Relaxed structures from a DFT study of Si2Cl6 adsorbed on a free monolayer of MoS2, with one top S in 16 missing

They can include metastable forms and reference structures, such as a clean host or a free molecule. Learned potentials proposed many of the starting structures, and made any amorphous part.

A slab (Cl6Mo16S31Si2), relaxed in r2SCAN+rVV10 with the first atom held:
55
Lattice="12.6927 0 0 -6.3464 10.9922 0 0 0 24" pbc="T T F"
S 1.587 0.916 5.052
S 6.333 9.175 4.999
S 4.747 0.933 5.101
S 7.915 0.934 5.101
S 11.076 0.916 5.052
S -0.014 3.679 5.082
S 3.167 3.676 5.094
S 6.331 3.678 5.102
S 9.496 3.674 5.095
S -1.602 6.427 5.082
S 1.574 6.429 5.082
S 4.767 6.423 5.054
S 7.896 6.421 5.054
S -3.194 9.197 5.053
S -0.015 9.185 5.092
S 3.165 9.197 5.052
Mo -0.013 1.816 6.61
Mo 3.153 1.837 6.646
Mo 9.51 1.836 6.647
Mo -1.606 4.592 6.639
Mo 1.577 4.594 6.639
Mo 4.752 4.606 6.648
Mo 7.912 4.605 6.647
Mo -0.014 7.349 6.638
Mo -3.215 7.359 6.61
Mo 3.187 7.36 6.612
Mo 6.333 7.399 6.569
Mo -4.822 10.064 6.567
Mo -1.613 10.092 6.646
Mo 1.583 10.092 6.644
Mo 4.794 10.064 6.565
Mo 6.33 1.848 6.658
S 1.527 0.858 8.164
S 4.734 0.926 8.209
S 7.923 0.925 8.204
S 11.14 0.856 8.16
S -0.014 3.656 8.178
S 3.155 3.681 8.201
S 6.331 3.691 8.211
S 9.508 3.679 8.203
S -1.621 6.439 8.178
S 1.593 6.44 8.179
S 4.786 6.505 8.166
S 7.879 6.503 8.164
S -3.274 9.172 8.163
S -0.014 9.173 8.2
S 3.245 9.177 8.162
Cl 6.408 9.129 10.394
Cl 9.385 1.053 11.375
Cl -0.071 1.762 11.617
Cl 3.593 8.247 11.912
Si 5.293 9.35 12.084
Si 11.11 0.621 12.363
Cl 6.373 8.701 13.679
Cl 10.865 1.019 14.342

A slab (Cl6Mo16S31Si2), relaxed in r2SCAN+rVV10 with the first atom held:
55
Lattice="12.6927 0 0 -6.3464 10.9922 0 0 0 24" pbc="T T F"
S 1.587 0.916 5.052
S 4.766 6.422 5.048
S 7.894 6.423 5.048
S 3.163 9.201 5.048
S 6.33 9.179 4.996
S 4.747 0.935 5.103
S 7.912 0.937 5.101
S 11.073 0.918 5.05
S -0.016 3.678 5.075
S 3.167 3.674 5.091
S 6.33 3.676 5.102
S 9.492 3.676 5.09
S -1.605 6.43 5.072
S 1.574 6.429 5.072
S -3.197 9.2 5.051
S -0.017 9.192 5.088
Mo -0.016 1.817 6.607
Mo 3.151 1.838 6.646
Mo 9.508 1.84 6.644
Mo -1.607 4.594 6.63
Mo 1.575 4.595 6.632
Mo 4.75 4.607 6.644
Mo 7.91 4.608 6.645
Mo -3.217 7.361 6.604
Mo -0.014 7.352 6.626
Mo 3.184 7.361 6.603
Mo 6.328 7.401 6.562
Mo -4.825 10.065 6.567
Mo -1.615 10.093 6.645
Mo 1.582 10.095 6.643
Mo 4.791 10.066 6.564
Mo 6.329 1.849 6.662
S 1.524 0.859 8.163
S 4.732 0.925 8.211
S 7.928 0.927 8.209
S 11.135 0.861 8.16
S -0.017 3.659 8.172
S 3.153 3.684 8.198
S 6.33 3.694 8.21
S 9.508 3.686 8.198
S -1.617 6.442 8.163
S 1.59 6.442 8.169
S 4.783 6.507 8.159
S 7.873 6.509 8.156
S -3.277 9.171 8.162
S -0.016 9.171 8.195
S 3.242 9.173 8.159
Cl 6.241 9.205 10.387
Cl -2.995 6.423 11.356
Cl 6.497 5.57 11.626
Cl -3.704 10.194 11.961
Si 7.337 9.014 12.092
Si 7.965 6.776 12.359
Cl 6.203 9.592 13.678
Cl 8.246 6.386 14.335

A slab (Cl6Mo16S31Si2), relaxed in r2SCAN+rVV10 with the first atom held:
55
Lattice="12.6927 0 0 -6.3464 10.9922 0 0 0 24" pbc="T T F"
S 1.587 0.916 5.052
S 6.33 9.175 5.001
S 4.748 0.932 5.103
S 7.915 0.931 5.104
S 11.075 0.913 5.054
S -0.014 3.676 5.079
S 3.168 3.674 5.093
S 6.331 3.674 5.102
S 9.495 3.672 5.092
S -1.603 6.427 5.077
S 1.574 6.428 5.08
S 4.767 6.422 5.054
S 7.895 6.421 5.052
S -3.195 9.197 5.052
S -0.016 9.186 5.094
S 3.164 9.197 5.055
Mo -0.015 1.815 6.61
Mo 3.153 1.836 6.646
Mo 9.51 1.835 6.647
Mo -1.606 4.591 6.633
Mo 1.576 4.592 6.636
Mo 4.752 4.605 6.647
Mo 7.911 4.604 6.645
Mo -0.015 7.348 6.636
Mo -3.216 7.357 6.607
Mo 3.186 7.358 6.611
Mo 6.331 7.398 6.569
Mo -4.822 10.064 6.567
Mo -1.615 10.091 6.648
Mo 1.583 10.091 6.649
Mo 4.792 10.063 6.57
Mo 6.332 1.847 6.662
S 1.526 0.857 8.165
S 4.735 0.927 8.209
S 7.928 0.925 8.212
S 11.137 0.858 8.165
S -0.015 3.656 8.175
S 3.155 3.681 8.2
S 6.332 3.691 8.211
S 9.509 3.682 8.199
S -1.621 6.435 8.171
S 1.59 6.438 8.176
S 4.785 6.502 8.165
S 7.878 6.501 8.163
S -3.277 9.168 8.159
S -0.017 9.17 8.203
S 3.243 9.171 8.166
Cl 6.319 9.155 10.417
Cl -2.557 10.598 11.443
Cl -2.879 7.285 11.465
Si 6.964 9.236 12.348
Si -3.41 9.014 12.398
Cl 0.097 0.034 13.158
Cl 6.114 7.721 13.406
Cl -2.782 8.965 14.331

A slab (Cl6Mo16S31Si2), relaxed in r2SCAN+rVV10 with the first atom held:
55
Lattice="12.6927 0 0 -6.3464 10.9922 0 0 0 24" pbc="T T F"
S 1.587 0.916 5.052
S -3.195 9.196 5.049
S 6.328 9.173 4.998
S 4.746 0.933 5.105
S 7.911 0.932 5.105
S 11.072 0.914 5.052
S -0.018 3.676 5.081
S 3.166 3.673 5.095
S 6.33 3.674 5.105
S 9.493 3.673 5.095
S -1.604 6.425 5.08
S 1.571 6.427 5.081
S 4.765 6.422 5.054
S 7.892 6.419 5.053
S -0.017 9.185 5.094
S 3.161 9.196 5.054
Mo -0.018 1.814 6.609
Mo 3.151 1.836 6.649
Mo 9.507 1.835 6.647
Mo -1.608 4.591 6.638
Mo 1.573 4.591 6.637
Mo 4.75 4.606 6.648
Mo 7.909 4.604 6.649
Mo -0.018 7.348 6.638
Mo -3.218 7.357 6.606
Mo 3.183 7.358 6.611
Mo 6.329 7.399 6.569
Mo -4.824 10.062 6.563
Mo -1.616 10.091 6.646
Mo 1.581 10.091 6.649
Mo 4.79 10.061 6.567
Mo 6.329 1.846 6.665
S 1.523 0.854 8.161
S 4.732 0.921 8.213
S 7.927 0.924 8.213
S 11.133 0.855 8.159
S -0.017 3.653 8.179
S 3.153 3.684 8.199
S 6.329 3.691 8.214
S 9.506 3.679 8.202
S -1.625 6.438 8.176
S 1.589 6.438 8.177
S 4.783 6.505 8.166
S 7.877 6.505 8.165
S -3.279 9.17 8.157
S -0.019 9.17 8.202
S 3.243 9.171 8.165
Cl 6.506 9.366 10.527
Cl 2.989 2.025 11.34
Cl -0.738 1.341 11.741
Cl -2.492 9.83 11.683
Si -5.972 10.664 12.084
Si 2.617 0.304 12.359
Cl 6.071 9.749 13.78
Cl 2.963 0.625 14.338
